Relaxed structures: amorphous Si66Mg19Al15 oxide

A learned potential made each cell by melting and quenching, and DFT then relaxed it at 0 K.

A cell of the glass, with its volume free (Al6Mg7O64Si24), relaxed in r2SCAN+rVV10:
101
Lattice="11.0043 0 0 0 11.0043 0 0 0 11.0043" pbc="T T T"
O 8.951 8.504 0.159
O 0.689 2.973 0.736
O 4.907 8.085 0.652
O 6.215 10.433 0.728
O 4.11 3.399 0.758
Mg 9.62 10.169 0.876
O 0.59 8.795 0.985
Si 1.029 1.491 1.245
Si 7.915 3.722 1.491
Si 5.421 9.291 1.575
O 10.675 0.719 1.774
O 6.487 3.051 1.805
O 9.049 2.701 2.028
Si 5.023 3.743 2.094
O 8.214 5.107 2.306
O 8.277 0.158 2.391
O 2.104 1.539 2.444
Si 10.947 8.259 2.397
O 6.645 8.539 2.41
O 4.263 10.001 2.434
O 5.221 5.265 2.451
O 10.715 6.687 2.487
Si 9.396 1.277 2.714
Mg 6.607 6.53 2.712
O 9.562 9.042 2.679
Al 7.937 9.563 3.081
O 4.4 2.735 3.222
Al 9.499 5.781 3.305
O 0.989 8.918 3.463
Si 3.089 1.932 3.681
Al 3.405 9.787 3.963
O 8.261 6.75 4.134
O 9.873 1.427 4.227
O 3.923 8.112 4.17
O 3.415 0.564 4.495
O 2.298 3.017 4.647
O 10.424 4.985 4.627
O 7.278 9.761 4.649
O 3.457 5.495 4.811
O 5.892 6.66 4.996
Si 4.237 6.886 5.125
Si 0.971 8.726 5.092
O 1.156 7.106 5.231
Mg 10.53 3.039 5.256
O 2.22 9.672 5.431
Si 7.427 6.523 5.496
Si 2.768 4.264 5.609
Si 0.289 5.853 5.773
O 10.613 9.105 5.897
Mg 9.438 0.827 6.138
O 8.737 2.734 6.202
Si 7.212 9.393 6.174
O 1.333 4.715 6.273
O 7.689 5.178 6.269
O 7.956 7.858 6.396
O 0.346 1.774 6.489
Mg 2.906 0.262 6.552
O 3.781 3.81 6.744
O 3.933 7.259 6.686
O 5.78 9.108 6.804
O 10.29 6.43 6.881
O 8.185 10.439 6.912
Si 7.816 3.731 7.046
Al 9.711 8.052 6.962
O 4.492 1.33 7.252
O 6.301 3.251 7.31
Si 4.762 2.865 7.63
Si 4.431 8.516 7.574
O 3.63 9.872 7.71
Si 0.316 1.435 8.056
O 10.034 0.463 8.184
O 1.747 0.639 8.325
O 8.571 4.02 8.438
Mg 5.142 0.009 8.543
O 9.37 8.702 8.57
Al 8.687 10.413 8.696
O 0.3 2.644 9.105
O 4.678 8.003 9.075
O 6.893 10.109 9.106
O 4.357 3.149 9.181
O 8.576 6.371 9.596
O 1.616 9.458 9.673
Si 2.262 10.937 9.736
Si 8.857 4.785 9.805
O 0.053 7.338 9.919
Si 9.452 7.69 9.93
O 3.803 0.214 10.036
O 6.313 1.373 9.986
O 2.014 4.468 10.034
Si 0.644 3.714 10.275
Al 3.703 4.35 10.293
O 10.377 4.693 10.32
O 4.625 5.775 10.362
Si 7.02 0.032 10.464
O 8.662 0.095 10.452
Si 4.199 7.295 10.451
Si 1.24 8.191 10.595
Mg 4.663 1.833 10.716
O 2.591 7.357 10.77
O 7.932 4.092 10.932
O 1.468 0.622 10.983

A cell of the glass, with its volume free (Al6Mg7O66Si25), relaxed in r2SCAN+rVV10:
104
Lattice="11.2441 0 0 0 11.2441 0 0 0 11.2441" pbc="T T T"
O 9.148 4.62 0.129
Si 7.563 0.481 0.288
Al 3.132 2.049 0.304
O 0.296 9.492 0.338
O 1.764 7.432 0.365
Al 7.74 3.758 0.626
O 1.98 3.361 0.678
O 3.345 9.571 0.712
O 7.672 2.013 0.783
O 6.241 10.915 0.838
O 8.868 10.918 0.758
Mg 2.063 10.929 1.14
Al 10.436 10.498 1.152
Si 2.7 8.318 1.435
Si 5.371 7.261 1.506
O 0.314 0.521 1.678
O 5.668 8.806 1.714
O 3.436 1.144 1.807
O 0.677 5.186 1.805
O 3.759 7.137 1.851
Si 1.139 3.674 2.051
O 10.97 2.909 2.308
O 7.641 4.008 2.418
O 6.202 6.24 2.389
O 8.927 6.303 2.463
Si 6.326 10.178 2.47
O 1.819 9.195 2.579
Al 10.609 5.895 2.83
O 10.32 9.772 2.77
Si 10.942 1.413 2.927
Si 7.583 5.556 2.872
O 0.139 7.386 2.939
O 7.287 0.22 2.976
Mg 7.587 2.116 2.986
O 7.546 9.191 3.142
Si 4.316 0.919 3.193
O 4.888 10.652 3.178
O 2.092 3.318 3.329
Si 0.368 8.869 3.309
O 9.465 1.031 3.375
Al 8.736 10.575 3.535
O 5.501 1.972 3.629
O 0.677 1.283 4.201
O 3.24 1.116 4.406
Si 2.01 2.156 4.488
O 10.501 5.245 4.468
O 7.387 5.757 4.506
Mg 7.856 8.083 4.687
O 0.405 9.126 4.902
O 9.067 9.844 5.124
O 7.375 3.068 5.166
Al 6.074 1.785 5.342
O 6.474 0.133 5.675
Si 7.416 4.6 5.695
O 9.606 7.485 5.684
Si 10.286 9.032 5.778
O 1.905 2.849 5.912
Si 10.098 5.873 5.879
O 6.437 8.579 5.914
O 5.966 4.96 6.479
O 8.774 5.063 6.482
O 5.122 2.436 6.607
Si 6.398 10.08 6.608
Mg 5.4 7.16 6.786
O 0.078 6.001 6.931
O 10.682 9.533 7.218
O 3.624 7.872 7.311
Si 5.054 3.82 7.368
Si 2.186 3.15 7.46
O 3.46 4.209 7.498
O 5.073 10.11 7.545
O 7.676 10.134 7.636
O 0.907 3.85 8.126
Si 3.821 9.263 8.152
O 2.384 1.766 8.269
O 2.655 10.401 8.295
Si 0.446 5.385 8.404
O 5.828 6.803 8.616
O 5.661 3.881 8.836
Si 10.904 9.805 8.77
O 0.388 11.236 9.039
Si 1.979 0.409 9.057
Mg 3.623 6.75 9.116
O 10.267 5.353 9.161
Si 7.891 10.116 9.215
O 1.583 6.059 9.329
O 0.486 8.504 9.31
O 9.454 9.793 9.497
O 4.084 8.696 9.634
O 7.476 0.286 9.906
Si 6.666 7.309 9.865
O 6.919 8.974 9.913
O 8.134 6.675 10
Si 5.063 4.095 10.353
O 3.878 5.214 10.408
Si 9.468 5.883 10.453
O 2.366 0.708 10.631
O 4.506 2.653 10.8
Si 0.411 8.042 10.863
Mg 5.106 9.54 11.07
O 6.342 4.481 11.229
Mg 2.065 5.357 11.188
O 10.467 6.992 11.162
O 5.718 7.132 11.18

A cell of the glass, with its volume free (Al4Mg7O61Si24), relaxed in r2SCAN+rVV10:
96
Lattice="10.8086 0 0 0 10.8086 0 0 0 10.8086" pbc="T T T"
Al 9.737 9.748 0.114
Si 10.561 5.52 0.519
O 6.455 9.574 0.548
O 6.706 4.432 0.84
Mg 4.558 7.031 0.791
O 9.66 0.509 0.853
O 2.662 6.704 0.939
O 1.361 1.251 0.956
O 9.022 5.534 1.041
O 6.904 7.06 0.979
Al 7.484 2.857 1.196
O 8.922 8.743 1.267
Si 7.522 5.664 1.533
Si 7.35 8.592 1.468
O 9.153 2.646 1.853
O 0.632 5.386 1.866
Si 2.097 5.984 2.255
Si 9.501 1.106 2.361
Si 1.682 0.964 2.528
O 6.569 2.328 2.557
O 3.014 4.72 2.734
O 4.896 6.867 2.667
O 2.626 10.46 2.844
O 2.698 2.131 2.93
O 6.814 8.703 3.002
O 8.218 0.438 3.108
O 0.14 0.943 3.135
O 7.481 5.488 3.169
O 5.3 0.301 3.341
Si 6.727 1.067 3.532
O 1.913 7.043 3.478
Si 5.508 7.916 3.649
Si 2.767 3.502 3.764
Si 3.914 10.451 3.883
O 4.404 8.941 4.248
O 1.239 3.641 4.345
Si 7.189 5.782 4.709
O 6.289 7.155 4.947
O 3.726 3.369 5.037
Si 1.807 6.873 5.076
O 3.351 0.388 5.223
O 6.965 1.205 5.16
O 0.254 6.482 5.392
O 6.586 4.575 5.626
O 8.501 6.266 5.583
O 9.967 4.052 5.706
O 2.855 5.835 5.662
Si 0.604 3.276 5.763
O 2.068 8.253 5.887
Si 9.933 5.624 6.116
O 0.436 1.766 6.212
Al 3.224 4.332 6.405
Si 6.825 0.41 6.56
O 5.383 10.532 6.632
Si 3.842 0.222 6.75
Mg 7.465 7.789 6.654
O 7.759 9.882 6.811
O 1.548 3.9 7.021
Si 6.118 4.743 7.174
Si 2.64 8.356 7.397
O 10.259 10.434 7.364
O 4.598 4.405 7.495
O 2.996 9.925 7.55
O 6.353 6.341 7.585
O 4.008 7.492 7.649
Al 10.617 1.239 7.719
O 3.848 1.524 7.726
O 10.096 5.6 7.716
O 9.112 8.025 7.685
O 7.197 1.419 7.77
Si 9.023 9.608 7.905
O 9.47 2.602 8.226
O 7.013 3.944 8.324
Mg 0.146 4.086 8.501
O 1.598 7.889 8.52
Si 5.236 7.097 8.603
Mg 10.595 7.215 8.609
Si 7.889 2.569 8.659
O 6.09 8.444 8.962
Si 4.2 1.282 9.338
O 0.503 1.355 9.367
O 5.344 0.123 9.463
O 8.821 9.931 9.46
O 4.981 6.107 9.842
O 2.927 0.463 9.935
Mg 5.474 4.255 10.026
O 4.62 2.613 10.055
Si 5.417 9.46 10.103
O 7.907 2.427 10.282
Si 1.413 0.429 10.37
O 10.721 4.168 10.402
O 0.09 6.859 10.483
Mg 1.933 8.012 10.489
O 4.069 8.69 10.558
O 0.749 9.743 10.589
Mg 10.068 2.342 10.791

A cell of the glass, with its volume free (Al6Mg7O64Si24), relaxed in r2SCAN+rVV10:
101
Lattice="11.1076 0 0 0 11.1076 0 0 0 11.1076" pbc="T T T"
O 5.697 5.894 0.011
O 7.697 10.586 0.223
O 3.617 7.54 0.412
O 9.152 1.542 0.503
O 0.971 7.466 0.488
O 8.594 8.207 0.511
Mg 10.545 4.673 0.677
O 10.421 10.285 0.69
O 8.823 5.675 0.754
Si 9.012 0.01 0.978
O 2.146 9.719 1.109
O 2.609 2.979 1.242
O 6.013 3.366 1.233
Si 2.297 8.117 1.183
Si 8.313 6.945 1.581
Al 0.769 10.557 1.728
O 0.899 1.136 2.047
O 6.805 7.137 2.103
Si 2.227 1.946 2.399
O 8.772 10.719 2.564
Si 6.579 3.436 2.714
O 10.84 4.819 2.699
O 9.333 7.212 2.838
O 2.198 7.681 2.768
O 3.41 1.04 2.927
O 7.951 2.542 2.913
O 4.561 5.75 3.015
O 0.37 9.651 3.218
O 7.018 4.892 3.266
Si 6.052 6.24 3.286
O 6.226 0.218 3.443
O 1.876 3.142 3.592
O 5.377 2.88 3.753
Si 0.371 3.763 3.772
Mg 9.651 8.949 3.753
Si 7.693 10.894 3.826
Al 4.838 1.139 3.88
Mg 3.854 4.284 3.93
Si 1.302 8.452 3.875
Al 10.24 6.14 3.979
O 10.406 2.611 4.097
Si 8.804 2.324 4.277
O 0.095 7.556 4.5
O 7.818 9.422 4.522
O 6.255 7.038 4.646
O 8.538 0.81 4.769
O 0.554 4.923 4.937
O 2.321 9.058 4.964
O 9.15 5.698 5.3
O 4.968 9.51 5.306
O 8.207 3.284 5.399
Al 6.473 8.551 5.405
O 4.326 1.284 5.553
O 4.141 4.255 5.904
Si 3.603 9.036 5.936
Al 5.004 2.683 6.342
Si 8.808 4.477 6.294
Si 0.431 4.853 6.587
O 3.767 7.564 6.62
Mg 3.046 0.96 6.97
O 1.678 3.986 7.039
O 10.241 4.014 6.952
O 6.777 8.365 7.08
O 6.4 2.383 7.231
O 0.473 6.352 7.156
O 9.294 7.885 7.223
O 3.055 9.996 7.238
Si 3.243 4.165 7.304
O 0.544 8.991 7.399
O 1.286 1.134 7.527
O 7.895 4.459 7.635
O 3.808 2.716 7.741
Si 10.775 7.653 7.765
Si 7.901 7.974 8.133
O 3.288 5.537 8.192
Si 3.669 7.112 8.151
Si 1.835 9.451 8.255
Si 7.237 3.106 8.363
O 2.396 7.965 8.835
O 8.271 2.014 8.973
Si 1.043 1.037 9.082
O 7.745 6.751 9.112
O 4.854 7.393 9.149
O 8.087 9.241 9.213
O 10.816 7.385 9.355
O 1.504 10.526 9.41
O 10.633 1.24 9.563
O 6.578 3.836 9.651
O 1.922 2.064 9.999
Mg 1.349 6.425 9.991
Si 9.431 2.178 10.101
Mg 8.106 5.177 10.052
O 9.632 3.756 10.32
O 3.805 3.938 10.338
Si 7.504 9.111 10.712
Si 2.373 3.414 10.797
O 1.239 4.609 10.757
Si 5.066 7.308 10.775
Al 5.407 4.184 10.928
Mg 10.501 8.458 10.937
O 6.02 8.603 11.011

A cell of the glass, with its volume free (Al6Mg7O64Si24), relaxed in r2SCAN+rVV10:
101
Lattice="11.3107 0 0 0 11.3107 0 0 0 11.3107" pbc="T T T"
Si 1.431 11.253 0.053
O 6.28 4.55 0.177
O 2.981 0.243 0.284
O 9.343 8.979 0.411
Si 4.499 0.655 0.516
O 3.562 5.952 0.625
Mg 4.303 4.056 0.65
O 5.344 8.596 0.702
O 4.648 2.168 0.96
Si 7.651 4.132 0.97
O 0.782 10.574 1.323
Si 5.801 9.648 1.819
O 7.37 9.981 1.765
O 5.123 11.182 1.834
Si 8.86 9.376 1.908
O 7.228 2.849 1.968
O 8.209 5.036 2.195
Al 2.903 5.922 2.271
O 9.75 10.598 2.469
Mg 5.774 1.724 2.567
O 3.8 4.356 2.594
O 3.345 7.547 2.703
Si 11.306 10.983 2.69
O 8.904 8.069 2.845
O 0.138 1.267 2.948
O 1.355 5.704 3.026
O 5.413 9.19 3.307
Al 7.843 3.814 3.433
O 5.552 6.632 3.74
Si 4.537 7.898 3.668
O 2.289 2.575 3.776
O 11.184 3.7 3.809
Si 3.672 3.428 3.938
O 0.623 10.179 3.891
Si 0.714 2.334 4.012
Si 0.275 5.258 4.112
O 4.878 2.349 4.172
O 10.25 6.175 4.164
O 8.508 2.498 4.334
Si 9.226 7.44 4.315
O 6.817 4.535 4.649
Si 6.497 6.059 4.924
O 7.854 6.938 5.043
O 3.595 4.446 5.189
O 3.992 8.191 5.168
O 9.832 8.589 5.247
Al 0.05 9.386 5.278
O 0.619 1.785 5.565
O 0.88 5.202 5.669
O 1.196 8.178 5.718
Si 8.774 2.615 5.909
Mg 5.26 1.817 6.125
O 5.593 6.347 6.322
O 9.499 1.213 6.41
O 9.607 3.868 6.391
Al 2.47 4.939 6.351
O 5.09 11.186 6.393
Si 4.374 7.393 6.477
Si 11.057 0.933 6.612
O 0.007 10.635 6.566
O 7.271 2.479 6.693
O 2.927 6.679 6.988
Si 1.431 7.57 7.141
Mg 10.848 4.974 7.267
O 4.865 8.53 7.538
O 4.308 2.57 7.596
Si 4.902 10.243 7.609
O 0.229 6.763 7.816
O 2.249 4.22 7.88
O 1.763 8.819 8.146
O 0.217 1.142 8.216
Si 7.326 2.787 8.312
Mg 0.236 10.295 8.479
Si 3.343 3.256 8.642
O 6.238 10.145 8.606
O 3.637 10.511 8.607
O 6.7 4.205 8.659
O 8.852 2.756 8.857
Mg 9.908 7.234 8.892
O 6.694 1.456 8.99
O 9.679 5.327 8.987
Mg 6.297 8.084 8.995
O 10.241 9.219 9.275
O 2.307 2.246 9.449
Si 2.695 9.422 9.35
Si 0.717 2.059 9.525
O 8.111 8.05 9.534
Si 6.701 0.016 9.654
O 11.15 3.389 9.715
Si 9.58 3.913 9.736
Al 5.699 4.93 9.838
O 4.162 4.033 9.855
O 5.405 6.652 9.894
O 1.471 10.27 10.051
Si 8.915 9.305 10.196
O 8.115 10.745 10.182
O 3.313 8.351 10.285
O 5.488 0.076 10.701
O 0.482 1.143 10.85
O 8.85 3.913 11.186
Al 4.371 7.33 11.211

A cell of the glass, with its volume free (Al6Mg7O66Si25), relaxed in r2SCAN+rVV10:
104
Lattice="11.09 0 0 0 11.09 0 0 0 11.09" pbc="T T T"
O 2.852 0.849 0.017
O 2.671 6.094 0
Si 7.647 5.508 0.164
Mg 2.212 2.635 0.315
O 9.243 6.011 0.262
O 0.994 10.072 0.271
O 7.418 0.119 0.861
Si 10.708 3.176 0.933
O 0.626 4.474 0.878
O 10.911 7.921 1.06
O 0.601 1.99 1.415
O 4.036 9.968 1.383
O 5.185 1.397 1.468
Al 3.686 0.554 1.636
O 7.024 5.442 1.586
Si 0.574 9.241 1.623
Al 3.177 6.068 1.73
O 9.512 3.416 1.911
Si 6.574 0.882 2.021
O 4.426 4.884 2.043
O 2.874 2.849 2.126
O 4.114 7.43 2.18
O 1.921 8.825 2.446
Si 3.562 8.904 2.455
O 10.711 10.13 2.602
O 7.493 2.036 2.741
O 1.776 5.777 2.73
Mg 6.019 6.446 2.856
Al 1.465 1.931 3.009
Si 3.964 3.712 3.017
O 2.637 0.574 3.076
Si 8.623 3.148 3.198
O 6.455 8.309 3.206
O 6.431 10.993 3.355
O 4.993 2.747 3.774
O 8.332 4.579 3.819
O 4.134 9.467 3.943
O 0.846 3.447 4.026
Si 5.881 9.505 4.004
Si 1.695 4.92 4.081
O 0.406 1.039 4.208
Si 10.752 10.607 4.181
O 3.173 4.318 4.303
O 9.284 2.276 4.403
Mg 7.807 0.886 4.563
O 6.074 5.6 4.634
Mg 2.507 10.592 4.77
O 9.332 10.793 4.948
O 0.69 9.636 4.955
Si 7.317 4.767 5.082
Al 10.832 2.485 5.263
O 1.353 5.916 5.303
Si 5.32 2.7 5.36
O 6.907 3.13 5.411
O 6.257 9.756 5.541
O 5.091 1.17 5.787
O 10.545 3.857 6.294
O 8.24 5.252 6.341
O 4.552 3.7 6.377
O 2.098 10.938 6.718
Al 5.786 10.94 6.673
O 11.005 1.308 6.812
Si 1.114 6.3 6.845
Mg 9.357 0.184 6.935
Mg 0.649 9.292 6.867
Si 9.682 4.984 7.012
O 7.361 0.694 7.123
O 10.601 6.343 7.054
O 1.688 7.707 7.439
Si 1.353 0.995 7.556
O 2.099 2.453 7.683
O 9.895 9.579 7.663
Si 5.239 4.207 7.767
O 1.958 5.218 7.764
O 5.756 5.688 7.764
O 4.85 10.432 8.002
O 6.368 3.103 8.093
O 7.533 8.19 8.164
Si 7.182 1.776 8.381
Si 2.477 3.831 8.4
O 9.511 4.659 8.598
O 8.716 2.175 8.676
Al 6.322 7.027 8.714
Si 8.814 8.971 8.737
O 4.015 3.974 8.834
O 4.692 7.884 8.942
O 1.207 0.388 9.097
Mg 2.755 7.44 9.136
Si 4.644 9.487 9.256
Si 9.051 3.493 9.596
O 8.269 10.271 9.602
O 6.509 1.076 9.658
O 3.018 9.57 9.737
O 9.692 8.149 9.804
O 1.763 3.887 9.902
O 0.409 6.379 10.054
O 6.883 6.453 10.215
Si 2.013 10.769 10.33
O 5.743 9.803 10.395
Si 7.002 10.823 10.432
O 10.271 2.924 10.503
O 7.854 3.994 10.538
Si 1.318 5.26 10.754
Si 10.249 7.141 10.883
